Relaxed crystal structures

VW4O12 (Immm), relaxed in r2SCAN:
{"group": "Immm", "cell": {"a": 7.374, "b": 7.48, "c": 7.564}, "sites": [["V", "2a", 0, 0, 0], ["W", "8k", 0.25, 0.25, 0.25], ["O", "8l", 0, 0.296, 0.2886], ["O", "8m", 0.2014, 0, 0.2797], ["O", "8n", 0.1959, 0.2133, 0]]}

V2W2O11 (C2/m), relaxed in r2SCAN:
{"group": "C2/m", "cell": {"a": 26.407, "b": 3.706, "c": 4.039, "beta": 89.94}, "sites": [["W", "4i", 0.0708, 0, 0.0752], ["V", "4i", 0.207, 0, 0.8997], ["O", "2a", 0, 0, 0], ["O", "4i", 0.0704, 0, 0.5043], ["O", "4i", 0.5714, 0, -0.0003], ["O", "4i", 0.1417, 0, 0.0007], ["O", "4i", 0.2061, 0, 0.5087], ["O", "4i", 0.2796, 0, 0.0095]]}

V2W2O11 (Pbam), relaxed in r2SCAN:
{"group": "Pbam", "cell": {"a": 15.648, "b": 7.657, "c": 3.632}, "sites": [["W", "4h", 0.2636, 0.1259, 0.5], ["V", "4g", 0.0891, 0.1404, 0], ["O", "2a", 0, 0, 0], ["O", "4g", 0.0551, 0.3314, 0], ["O", "4h", 0.1215, 0.1038, 0.5], ["O", "4g", 0.2248, 0.1493, 0], ["O", "4h", 0.3673, 0.1916, 0.5], ["O", "4h", 0.2735, 0.8948, 0.5]]}

AlVW2O10 (P-4), relaxed in r2SCAN:
{"group": "P-4", "cell": {"a": 6.58, "c": 4.155}, "sites": [["Al", "1b", 0, 0, 0.5], ["V", "1d", 0.5, 0.5, 0.5], ["W", "2g", 0, 0.5, 0.1903], ["O", "2g", 0, 0.5, 0.7731], ["O", "4h", 0.9748, 0.2269, 0.2783], ["O", "4h", 0.292, 0.4689, 0.263]]}

V2W2O11 (Amm2), relaxed in r2SCAN:
{"group": "Amm2", "cell": {"a": 3.61, "b": 16.812, "c": 7.721}, "sites": [["W", "4e", 0.5, 0.2617, 0.1195], ["V", "4d", 0, 0.0983, 0.1682], ["O", "2a", 0, 0, 0.0851], ["O", "4d", 0, 0.0872, 0.3683], ["O", "4e", 0.5, 0.125, 0.1155], ["O", "4d", 0, 0.2252, 0.1453], ["O", "4e", 0.5, 0.3596, 0.1708], ["O", "4e", 0.5, 0.2643, 0.8891]]}

V2W4O17 (C2/m), relaxed in r2SCAN:
{"group": "C2/m", "cell": {"a": 24.287, "b": 3.553, "c": 7.681, "beta": 97.09}, "sites": [["W", "4i", 0.184, 0, 0.4997], ["W", "4i", 0.1845, 0, 1.0018], ["V", "4i", 0.0323, 0, 0.2168], ["O", "2a", 0, 0, 0], ["O", "4i", 0.982, 0, 0.3263], ["O", "4i", 0.5579, 0, 0.2274], ["O", "4i", 0.1141, 0, 0.4544], ["O", "4i", 0.193, 0, 0.7355], ["O", "4i", 0.7106, 0, 0.4814], ["O", "4i", 0.1149, 0, 0.966], ["O", "4i", 0.1958, 0, 0.238], ["O", "4i", 0.7106, 0, 0.9803]]}

V2W4O17 (P2/m), relaxed in r2SCAN:
{"group": "P2/m", "cell": {"a": 11.747, "b": 3.682, "c": 7.533, "beta": 97.27}, "sites": [["W", "2n", 0.3481, 0.5, 0.2105], ["W", "2n", 0.3051, 0.5, 0.7023], ["V", "2m", 0.1185, 0, 0.1682], ["O", "1a", 0, 0, 0], ["O", "2m", 0.0718, 0, 0.3519], ["O", "2n", 0.1617, 0.5, 0.1429], ["O", "2m", 0.299, 0, 0.2116], ["O", "2n", 0.4929, 0.5, 0.29], ["O", "2n", 0.3597, 0.5, 0.9759], ["O", "2m", 0.3394, 0, 0.7296], ["O", "2n", 0.1635, 0.5, 0.7246], ["O", "2n", 0.3051, 0.5, 0.46]]}

V2W4O17 (C2/m), relaxed in r2SCAN:
{"group": "C2/m", "cell": {"a": 23.58, "b": 7.31, "c": 7.454, "beta": 97.42}, "sites": [["V", "4i", 0.1901, 0, 0.3412], ["V", "4i", 0.3092, 0, 0.6785], ["W", "8j", 0.0756, 0.2517, 0.2886], ["W", "8j", 0.0977, 0.2466, 0.7976], ["O", "4i", 0.0791, 0, 0.7371], ["O", "4i", 0.0997, 0, 0.3257], ["O", "4i", 0.2146, 0, 0.1576], ["O", "4i", 0.2477, 0, 0.514], ["O", "4i", 0.2875, 0, 0.8666], ["O", "4i", 0.4002, 0, 0.7476], ["O", "4i", 0.4173, 0, 0.1906], ["O", "8j", 0.0031, 0.2475, 0.2122], ["O", "8j", 0.0712, 0.2841, 0.5256], ["O", "8j", 0.0965, 0.2126, 0.0409], ["O", "8j", 0.1684, 0.247, 0.7789], ["O", "8j", 0.1687, 0.2543, 0.357]]}

V2W2O11 (Pnma), relaxed in r2SCAN:
{"group": "Pnma", "cell": {"a": 15.673, "b": 7.229, "c": 7.585}, "sites": [["W", "8d", 0.2641, 0.0028, 0.1253], ["V", "4c", 0.0889, 0.25, 0.151], ["V", "4c", 0.9103, 0.25, 0.871], ["O", "4c", 0.9944, 0.25, 0.0224], ["O", "4c", 0.0602, 0.25, 0.3475], ["O", "4c", 0.9489, 0.25, 0.6821], ["O", "4c", 0.2259, 0.25, 0.1772], ["O", "4c", 0.7744, 0.25, 0.8843], ["O", "8d", 0.1219, 0.0044, 0.1027], ["O", "8d", 0.3679, 0.9973, 0.1886], ["O", "8d", 0.2727, 0.0314, 0.8926]]}

V2W3MoO17 (P-1), relaxed in r2SCAN:
{"group": "P-1", "cell": {"a": 12.348, "b": 7.29, "c": 7.487, "alpha": 89.99, "beta": 97.21, "gamma": 72.86}, "sites": [["V", "2i", 0.3805, 0.8097, 0.3417], ["V", "2i", 0.618, 0.691, 0.6791], ["W", "2i", 0.1509, 0.1761, 0.2881], ["W", "2i", 0.1509, 0.6718, 0.2949], ["W", "2i", 0.1944, 0.1486, 0.7977], ["Mo", "2i", 0.1971, 0.6549, 0.8055], ["O", "2i", 0.1579, 0.9192, 0.7376], ["O", "2i", 0.2001, 0.8994, 0.325], ["O", "2i", 0.4307, 0.7821, 0.16], ["O", "2i", 0.4945, 0.7521, 0.516], ["O", "2i", 0.5752, 0.71, 0.8667], ["O", "2i", 0.8003, 0.5997, 0.7478], ["O", "2i", 0.8354, 0.5821, 0.1915], ["O", "2i", 0.0068, 0.2439, 0.21], ["O", "2i", 0.0069, 0.7502, 0.2117], ["O", "2i", 0.1424, 0.2116, 0.5242], ["O", "2i", 0.141, 0.6441, 0.5263], ["O", "2i", 0.1932, 0.1163, 0.0403], ["O", "2i", 0.1959, 0.6893, 0.0426], ["O", "2i", 0.3358, 0.0789, 0.779], ["O", "2i", 0.3358, 0.5842, 0.7814], ["O", "2i", 0.3383, 0.085, 0.356], ["O", "2i", 0.3372, 0.5766, 0.3592]]}

V2W4O17 (C2/m), relaxed in r2SCANh:
{"group": "C2/m", "cell": {"a": 23.507, "b": 7.296, "c": 7.456, "beta": 97.48}, "sites": [["V", "4i", 0.1902, 0, 0.341], ["V", "4i", 0.3091, 0, 0.6776], ["W", "8j", 0.0757, 0.2517, 0.2901], ["W", "8j", 0.0976, 0.2468, 0.7992], ["O", "4i", 0.0792, 0, 0.7397], ["O", "4i", 0.1001, 0, 0.3233], ["O", "4i", 0.2144, 0, 0.1586], ["O", "4i", 0.2478, 0, 0.513], ["O", "4i", 0.2874, 0, 0.8639], ["O", "4i", 0.4001, 0, 0.7447], ["O", "4i", 0.418, 0, 0.1938], ["O", "8j", 0.0034, 0.247, 0.2128], ["O", "8j", 0.0712, 0.2815, 0.5257], ["O", "8j", 0.0965, 0.2153, 0.0413], ["O", "8j", 0.1682, 0.248, 0.7806], ["O", "8j", 0.1688, 0.2542, 0.3571]]}

VW2ReO12 (P-1), relaxed in r2SCAN:
{"group": "P-1", "cell": {"a": 7.209, "b": 7.485, "c": 7.626, "alpha": 88.71, "beta": 91.07, "gamma": 91.26}, "sites": [["V", "2i", 0.2568, 0.0303, 0.2928], ["W", "2i", 0.2429, 0.5312, 0.2146], ["Re", "2i", 0.2481, 0.0357, 0.7761], ["W", "2i", 0.2564, 0.5392, 0.7207], ["O", "2i", 0.9918, 0.0333, 0.2243], ["O", "2i", 0.5027, 0.5355, 0.2113], ["O", "2i", 0.0026, 0.4595, 0.2923], ["O", "2i", 0.5034, 0.9627, 0.2794], ["O", "2i", 0.2859, 0.2502, 0.2875], ["O", "2i", 0.2105, 0.7618, 0.2078], ["O", "2i", 0.2108, 0.2592, 0.7122], ["O", "2i", 0.2904, 0.7654, 0.7802], ["O", "2i", 0.2829, 0.0531, 0.9979], ["O", "2i", 0.2926, 0.5505, 0.4931], ["O", "2i", 0.2077, 0.477, 0.9909], ["O", "2i", 0.2221, 0.9781, 0.5]]}

V2W4O17 (C2/m), relaxed in r2SCAN:
{"group": "C2/m", "cell": {"a": 41.384, "b": 3.733, "c": 3.996, "beta": 89.98}, "sites": [["W", "4i", 0.0452, 0, 0.9267], ["W", "4i", 0.1357, 0, 0.0732], ["V", "4i", 0.2227, 0, 0.9017], ["O", "2a", 0, 0, 0], ["O", "4i", 0.0452, 0, 0.492], ["O", "4i", 0.5453, 0, -0.0056], ["O", "4i", 0.0905, 0, -0.0005], ["O", "4i", 0.1353, 0, 0.5081], ["O", "4i", 0.6361, 0, 0.0059], ["O", "4i", 0.1809, 0, 0.0005], ["O", "4i", 0.2221, 0, 0.5061], ["O", "4i", 0.2689, 0, 0.0099]]}

V2W4O17 (C2/m), relaxed in r2SCAN:
{"group": "C2/m", "cell": {"a": 7.819, "b": 7.323, "c": 12.522, "beta": 95.28}, "sites": [["W", "8j", -0.0205, 0.2544, 0.1474], ["V", "4i", 0.0965, 0, 0.3778], ["O", "8j", 0.7584, 0.2874, 0.147], ["O", "8j", 0.0302, 0.1844, 0.2932], ["O", "4g", 0, 0.2968, 0], ["O", "4i", -0.0295, 0, 0.1165], ["O", "4i", 0.545, 0, 0.1787], ["O", "4i", 0.2985, 0, 0.3983], ["O", "2c", 0, 0, 0.5]]}

V2W4O17 (P-1), relaxed in r2SCAN:
{"group": "P-1", "cell": {"a": 5.365, "b": 5.355, "c": 12.468, "alpha": 93.27, "beta": 93.61, "gamma": 87.99}, "sites": [["W", "2i", 0.7038, 0.26, 0.1512], ["W", "2i", 0.2061, 0.7451, 0.143], ["V", "2i", 0.094, 0.0922, 0.3752], ["O", "2i", 0.4595, 0.0488, 0.1479], ["O", "2i", 0.0348, 0.4705, 0.1453], ["O", "2i", 0.8415, 0.2105, 0.2919], ["O", "2i", 0.206, 0.8405, 0.2934], ["O", "2i", 0.9568, 0.965, 0.1147], ["O", "2i", 0.5333, 0.5478, 0.1802], ["O", "2i", 0.3003, 0.2956, 0.3926], ["O", "2i", 0.7, 0.2952, 0.001], ["O", "1b", 0, 0, 0.5]]}

V2W4O17 (P1), relaxed in r2SCAN:
{"group": "P1", "cell": {"a": 5.178, "b": 5.391, "c": 12.021, "alpha": 86.91, "beta": 78.41, "gamma": 87.09}, "sites": [["V", "1a", 0, 0, 0], ["V", "1a", 0.4486, 0.0715, 0.1757], ["W", "1a", 0.0627, 0.2745, 0.4252], ["W", "1a", 0.4702, 0.8457, 0.7432], ["W", "1a", 0.5803, 0.7628, 0.4274], ["W", "1a", 0.9694, 0.3414, 0.7373], ["O", "1a", 0.1769, 0.5957, 0.7209], ["O", "1a", 0.22, 0.9728, 0.0998], ["O", "1a", 0.2647, 0.0973, 0.6916], ["O", "1a", 0.2801, 0.2833, 0.2647], ["O", "1a", 0.293, 0.0224, 0.453], ["O", "1a", 0.3016, 0.8746, 0.8865], ["O", "1a", 0.3655, 0.5166, 0.4395], ["O", "1a", 0.5411, 0.8451, 0.2642], ["O", "1a", 0.6018, 0.7749, 0.5739], ["O", "1a", 0.6537, 0.5224, 0.7678], ["O", "1a", 0.7314, 0.1879, 0.0942], ["O", "1a", 0.7499, 0.0192, 0.7432], ["O", "1a", 0.8137, 0.0879, 0.3974], ["O", "1a", 0.8387, 0.761, 0.0003], ["O", "1a", 0.8954, 0.5876, 0.3781], ["O", "1a", 0.9407, 0.3322, 0.5753], ["O", "1a", 0.9776, 0.2366, 0.8846]]}
